Relaxed structures: P63mc BeO(11-20) on P-3m1 SrMg2Sb2(10-11)

4 cells of BeO(11-20) on 2 of SrMg2Sb2(10-11), with [1-100] along [1-210]; the film is strained by +1.2% and +1.1% in the plane and −0.3% along its normal. The learned potential PET-MAD placed the film on the substrate, for up to three pairs of terminations. DFT then relaxed up to 6 Å on each side of the interface, with the rest of the substrate held and the rest of the film rigid, and the same atoms of each slab alone.

The strained slab of P63mc BeO(11-20) alone (96 Be and 96 O atoms), relaxed in r2SCAN+rVV10:
192
Lattice="4.7136 0 0 0 17.6502 0 0 0 28" pbc="T T F"
O 4.352 0.365 6.681
O 2.862 2.571 6.681
O 4.351 4.777 6.681
O 2.862 6.983 6.681
O 4.352 9.19 6.681
O 2.862 11.396 6.681
O 4.352 13.602 6.681
O 2.862 15.809 6.681
Be 2.995 1.063 6.854
Be 4.218 3.269 6.853
Be 2.995 5.476 6.854
Be 4.218 7.682 6.853
Be 2.996 9.888 6.854
Be 4.218 12.095 6.853
Be 2.996 14.301 6.854
Be 4.218 16.507 6.853
Be 0.48 0.944 7.919
Be 2.02 3.15 7.919
Be 0.48 5.356 7.919
Be 2.02 7.563 7.919
Be 0.48 9.769 7.919
Be 2.02 11.975 7.919
Be 0.48 14.182 7.919
Be 2.02 16.388 7.919
O 2.031 0.405 7.953
O 0.469 2.611 7.953
O 2.031 4.818 7.953
O 0.469 7.024 7.953
O 2.031 9.23 7.953
O 0.469 11.437 7.953
O 2.031 13.643 7.953
O 0.469 15.849 7.952
O 4.391 0.408 9.317
Be 2.824 0.949 9.33
O 2.822 2.614 9.317
Be 4.389 3.155 9.33
O 4.391 4.82 9.316
Be 2.824 5.361 9.33
O 2.822 7.026 9.317
Be 4.39 7.568 9.33
O 4.391 9.232 9.317
Be 2.824 9.774 9.33
O 2.823 11.439 9.317
Be 4.39 11.98 9.33
O 4.391 13.645 9.317
Be 2.824 14.187 9.33
O 2.823 15.851 9.316
Be 4.39 16.393 9.33
Be 0.465 0.947 10.647
O 0.471 2.611 10.65
Be 2.035 3.154 10.647
Be 0.465 5.359 10.646
Be 2.035 7.566 10.647
Be 0.465 9.772 10.647
Be 2.036 11.979 10.647
Be 0.465 14.185 10.647
Be 2.036 16.391 10.647
O 2.029 0.405 10.65
O 2.029 4.818 10.65
O 0.471 7.024 10.65
O 2.029 9.23 10.65
O 0.471 11.437 10.65
O 2.029 13.643 10.65
O 0.471 15.849 10.65
O 4.388 0.405 11.986
Be 2.824 0.948 11.986
O 2.825 2.612 11.986
Be 4.393 3.154 11.986
O 4.388 4.818 11.986
Be 2.824 5.361 11.986
O 2.825 7.024 11.986
Be 4.393 7.567 11.986
O 4.388 9.23 11.986
Be 2.824 9.773 11.986
O 2.825 11.437 11.986
Be 4.393 11.979 11.986
O 4.388 13.643 11.986
Be 2.824 14.186 11.986
O 2.825 15.85 11.986
Be 4.393 16.392 11.986
O 2.031 0.405 13.326
Be 0.467 0.948 13.326
O 0.468 2.612 13.326
Be 2.037 3.154 13.326
O 2.031 4.818 13.326
Be 0.467 5.361 13.326
O 0.468 7.024 13.326
Be 2.037 7.567 13.326
O 2.031 9.23 13.326
Be 0.467 9.773 13.326
O 0.468 11.437 13.326
Be 2.037 11.979 13.326
O 2.031 13.643 13.326
Be 0.467 14.186 13.326
O 0.468 15.85 13.326
Be 2.037 16.392 13.326
O 4.388 0.405 14.666
Be 2.824 0.948 14.666
O 2.825 2.612 14.666
Be 4.393 3.154 14.666
O 4.388 4.818 14.666
Be 2.824 5.361 14.666
O 2.825 7.024 14.666
Be 4.393 7.567 14.666
O 4.388 9.23 14.666
Be 2.824 9.773 14.666
O 2.825 11.437 14.666
Be 4.393 11.979 14.666
O 4.388 13.643 14.666
Be 2.824 14.186 14.666
O 2.825 15.85 14.666
Be 4.393 16.392 14.666
O 2.031 0.405 16.006
Be 0.467 0.948 16.006
O 0.468 2.612 16.006
Be 2.037 3.154 16.006
O 2.031 4.818 16.006
Be 0.467 5.361 16.006
O 0.468 7.024 16.006
Be 2.037 7.567 16.006
O 2.031 9.23 16.006
Be 0.467 9.773 16.006
O 0.468 11.437 16.006
Be 2.037 11.979 16.006
O 2.031 13.643 16.006
Be 0.467 14.186 16.006
O 0.468 15.85 16.006
Be 2.037 16.392 16.006
O 4.388 0.405 17.346
Be 2.824 0.948 17.346
O 2.825 2.612 17.346
Be 4.393 3.154 17.346
O 4.388 4.818 17.346
Be 2.824 5.361 17.346
O 2.825 7.024 17.346
Be 4.393 7.567 17.346
O 4.388 9.23 17.346
Be 2.824 9.773 17.346
O 2.825 11.437 17.346
Be 4.393 11.979 17.346
O 4.388 13.643 17.346
Be 2.824 14.186 17.346
O 2.825 15.85 17.346
Be 4.393 16.392 17.346
O 2.035 0.406 18.675
Be 0.47 0.951 18.66
O 0.466 2.613 18.675
Be 2.031 3.157 18.66
O 2.035 4.818 18.675
Be 0.47 5.364 18.66
O 0.466 7.026 18.675
Be 2.031 7.569 18.66
O 2.035 9.231 18.675
Be 0.47 9.776 18.66
O 0.466 11.438 18.675
Be 2.031 11.982 18.66
O 2.035 13.643 18.675
Be 0.47 14.189 18.66
O 0.466 15.851 18.675
Be 2.031 16.394 18.66
O 4.387 0.402 20.034
O 2.827 2.608 20.035
O 4.387 4.814 20.034
O 2.827 7.02 20.035
O 4.387 9.227 20.034
O 2.827 11.433 20.035
O 4.387 13.639 20.034
O 2.827 15.845 20.035
Be 2.837 0.943 20.064
Be 4.377 3.15 20.065
Be 2.837 5.355 20.064
Be 4.377 7.562 20.065
Be 2.837 9.768 20.064
Be 4.377 11.975 20.065
Be 2.837 14.181 20.064
Be 4.377 16.387 20.065
Be 0.64 1.058 21.129
Be 1.862 3.264 21.131
Be 0.64 5.471 21.129
Be 1.862 7.677 21.131
Be 0.64 9.883 21.129
Be 1.862 12.089 21.131
Be 0.64 14.296 21.129
Be 1.862 16.502 21.131
O 1.998 0.36 21.308
O 0.504 2.566 21.307
O 1.998 4.773 21.308
O 0.504 6.979 21.307
O 1.998 9.185 21.308
O 0.504 11.392 21.307
O 1.998 13.598 21.308
O 0.504 15.804 21.307
